Relaxed structures: Fm-3m PbTe(100) on P21/c ZrO2(11-1)

4 cells of PbTe(100) on 2 of ZrO2(11-1), with [001] along [101]; the film is strained by +4.4% and +0.6% in the plane and −0.2% along its normal. The learned potential PET-MAD placed the film on the substrate, for up to three pairs of terminations. DFT then relaxed up to 6 Å on each side of the interface, with the rest of the substrate held and the rest of the film rigid, and the same atoms of each slab alone.

The interface (96 O, 28 Pb, 28 Te and 48 Zr atoms), relaxed in r2SCAN+rVV10:
200
Lattice="6.7735 0 0 -0.2732 13.1328 0 0 0 53.76" pbc="T T F"
O 4.405 2.139 6.849
O 0.881 8.705 6.849
O 1.409 1.271 7.297
O 4.66 7.837 7.297
O 6.147 4.508 7.385
O 2.624 11.074 7.385
Zr 6.158 2.23 7.74
Zr 2.635 8.797 7.74
O 6.006 0.114 7.777
O 2.483 6.681 7.777
O 3.123 4.295 7.998
Zr 4.511 5.889 8.016
O 6.373 10.862 7.998
Zr 0.987 12.456 8.016
Zr 3.013 2.236 8.28
Zr 1.161 5.181 8.295
Zr 6.263 8.803 8.28
Zr 4.411 11.747 8.295
O 3.235 0.074 8.811
O 6.485 6.64 8.811
O 1.008 3.197 8.995
O 4.258 9.763 8.995
O 4.978 2.363 9.346
O 1.455 8.929 9.346
O 4.263 6.176 9.985
O 0.74 12.743 9.985
O 1.466 5.456 10.377
O 4.716 12.023 10.377
O 2.77 2.034 10.571
O 6.02 8.6 10.571
Zr 6.24 6.392 10.916
Zr 2.717 12.959 10.916
O 6.053 4.342 11.065
O 2.53 10.908 11.065
Zr 1.247 3.399 11.152
Zr 4.497 9.965 11.152
Zr 4.729 2.778 11.339
Zr 1.206 9.344 11.339
O 6.696 1.851 11.468
O 3.173 8.418 11.468
Zr 2.964 6.395 11.61
Zr 6.215 12.961 11.61
O 3.222 4.189 11.932
O 6.472 10.755 11.932
O 4.497 0.752 12.115
O 0.974 7.318 12.115
O 4.926 6.53 12.492
O 1.403 13.096 12.492
O 1.028 3.821 13.177
O 4.278 10.387 13.177
O 4.98 3.032 13.555
O 1.457 9.599 13.555
O 2.736 6.17 13.745
O 5.986 12.737 13.745
Zr 2.99 3.955 14.076
Zr 6.24 10.522 14.076
O 2.789 1.919 14.231
O 6.039 8.486 14.231
Zr 4.752 1.017 14.339
Zr 1.229 7.583 14.339
Zr 1.475 0.35 14.497
Zr 4.726 6.917 14.497
O -0.085 6.014 14.605
O 3.165 12.581 14.605
Zr 6.487 3.979 14.76
Zr 2.964 10.545 14.76
O -0.032 1.763 15.092
O 3.218 8.33 15.092
O 4.497 4.901 15.282
O 0.974 11.468 15.282
O 1.676 4.113 15.659
O 4.926 10.679 15.659
O 4.551 1.404 16.344
O 1.028 7.971 16.344
O 1.73 0.616 16.721
O 4.98 7.182 16.721
O 6.259 3.754 16.911
O 2.736 10.32 16.911
Zr 6.514 1.538 17.243
Zr 2.99 8.105 17.243
O 2.789 6.069 17.398
O 6.039 12.636 17.398
Zr 4.752 5.167 17.506
Zr 1.229 11.733 17.506
Zr 1.475 4.5 17.664
Zr 4.726 11.067 17.664
O 3.438 3.598 17.772
O -0.085 10.164 17.772
Zr 3.237 1.562 17.927
Zr 6.487 8.128 17.927
O -0.032 5.913 18.258
O 3.218 12.479 18.258
O 1.247 2.485 18.448
O 4.497 9.051 18.448
O 5.2 1.696 18.826
O 1.676 8.263 18.826
O 4.551 5.554 19.511
O 1.028 12.12 19.511
O 1.724 4.783 19.903
O 4.958 11.336 19.882
O 3.006 1.333 20.076
O 6.254 7.896 20.078
Zr 6.5 5.687 20.415
Zr 2.98 12.264 20.394
O 6.305 3.661 20.54
O 2.766 10.23 20.55
Zr 1.491 2.753 20.684
Zr 4.731 9.311 20.669
Zr 5 2.098 20.835
Zr 1.45 8.681 20.832
O 0.183 1.18 20.922
O 3.414 7.744 20.932
Zr 3.258 5.707 21.099
Zr 6.472 12.268 21.074
O 3.484 3.488 21.404
O -0.086 10.053 21.425
O 4.769 0.07 21.619
O 1.241 6.628 21.644
O 1.657 12.464 21.973
O 5.23 5.887 22.05
O 1.256 3.162 22.687
O 4.487 9.686 22.671
O 5.292 2.313 23.024
O 1.649 8.907 22.997
O 3.002 5.432 23.205
O 6.219 12.022 23.176
Zr 3.305 3.268 23.579
Zr 6.445 9.831 23.645
Zr 5.048 0.313 23.74
Zr 1.521 6.883 23.707
O 3.11 1.214 23.782
Zr 1.454 12.779 23.946
O 6.338 7.778 23.95
O 3.456 11.904 24.046
Zr 4.947 6.202 24.093
Zr 3.191 9.838 24.24
Zr 0.076 3.272 24.356
O 0.26 5.387 24.359
O 3.32 7.61 24.491
O 0.134 0.987 24.628
O 1.249 10.838 24.603
O 4.84 4.188 24.671
O 2.021 3.364 25.135
O 5.043 9.94 25.17
Te 3.517 0.207 27.118
Pb 2.986 3.218 27.255
Te 4.817 6.61 27.304
Te 1.545 9.27 27.341
Pb 5.173 9.627 27.434
Pb 0.158 13.111 27.436
Te 6.649 2.928 27.555
Pb 1.004 6.281 27.564
Te 0.428 12.816 30.536
Pb 3.622 13.034 30.511
Te 0.811 6.239 30.618
Pb 4.179 6.414 30.645
Pb 1.026 9.529 30.55
Pb 0.381 2.976 30.698
Te 3.946 3.035 30.691
Te 4.086 9.591 30.744
Te 0.698 3.01 33.853
Pb 4.085 3.01 33.853
Pb 0.63 6.293 33.853
Te 4.017 6.293 33.853
Te 0.562 9.576 33.853
Pb 3.949 9.576 33.853
Pb 0.493 12.859 33.853
Te 3.88 12.859 33.853
Pb 0.698 3.01 37.099
Te 4.085 3.01 37.099
Te 0.63 6.293 37.099
Pb 4.017 6.293 37.099
Pb 0.562 9.576 37.099
Te 3.949 9.576 37.099
Te 0.493 12.859 37.099
Pb 3.88 12.859 37.099
Te 0.698 3.01 40.346
Pb 4.085 3.01 40.346
Pb 0.63 6.293 40.346
Te 4.017 6.293 40.346
Te 0.562 9.576 40.346
Pb 3.949 9.576 40.346
Pb 0.493 12.859 40.346
Te 3.88 12.859 40.346
Te 4.078 2.997 43.674
Te 0.623 6.28 43.674
Te 3.941 9.564 43.674
Te 0.486 12.847 43.674
Pb 0.72 3.002 43.771
Pb 4.039 6.286 43.771
Pb 0.583 9.569 43.771
Pb 3.902 12.852 43.771
Pb 4.084 3.024 46.718
Pb 0.629 6.307 46.718
Pb 3.948 9.59 46.718
Pb 0.493 12.873 46.718
Te 0.697 3.004 46.866
Te 4.015 6.288 46.866
Te 0.56 9.571 46.866
Te 3.879 12.854 46.866

The strained slab of Fm-3m PbTe(100) alone (28 Pb and 28 Te atoms), relaxed in r2SCAN+rVV10:
56
Lattice="6.7735 0 0 -0.2732 13.1328 0 0 0 33.6" pbc="T T F"
Te 0.777 2.96 7.043
Te 3.923 6.277 7.042
Te 0.632 9.532 7.046
Te 3.785 12.843 7.047
Pb 3.877 3.028 7.166
Pb 0.812 6.314 7.167
Pb 3.728 9.592 7.173
Pb 0.676 12.879 7.168
Pb 4.062 6.271 10.149
Pb 0.663 2.99 10.155
Te 4.094 2.977 10.22
Te 0.589 6.264 10.223
Te 3.931 9.541 10.224
Pb 0.56 9.556 10.158
Te 0.45 12.828 10.222
Pb 3.924 12.835 10.152
Te 0.688 2.997 13.545
Pb 4.074 2.997 13.545
Pb 0.619 6.28 13.545
Te 4.006 6.28 13.545
Te 0.551 9.564 13.545
Pb 3.938 9.564 13.545
Pb 0.483 12.847 13.545
Te 3.87 12.847 13.545
Pb 0.688 2.997 16.791
Te 4.074 2.997 16.791
Te 0.619 6.28 16.791
Pb 4.006 6.28 16.791
Pb 0.551 9.564 16.791
Te 3.938 9.564 16.791
Te 0.483 12.847 16.791
Pb 3.87 12.847 16.791
Te 0.688 2.997 20.038
Pb 4.074 2.997 20.038
Pb 0.619 6.28 20.038
Te 4.006 6.28 20.038
Te 0.551 9.564 20.038
Pb 3.938 9.564 20.038
Pb 0.483 12.847 20.038
Te 3.87 12.847 20.038
Te 4.067 2.985 23.366
Te 0.612 6.268 23.366
Te 3.931 9.551 23.366
Te 0.476 12.834 23.366
Pb 0.709 2.99 23.463
Pb 4.028 6.273 23.463
Pb 0.573 9.556 23.463
Pb 3.891 12.84 23.463
Pb 4.074 3.011 26.41
Pb 0.619 6.295 26.41
Pb 3.937 9.578 26.41
Pb 0.482 12.861 26.41
Te 0.686 2.992 26.558
Te 4.005 6.275 26.558
Te 0.55 9.558 26.558
Te 3.868 12.842 26.558
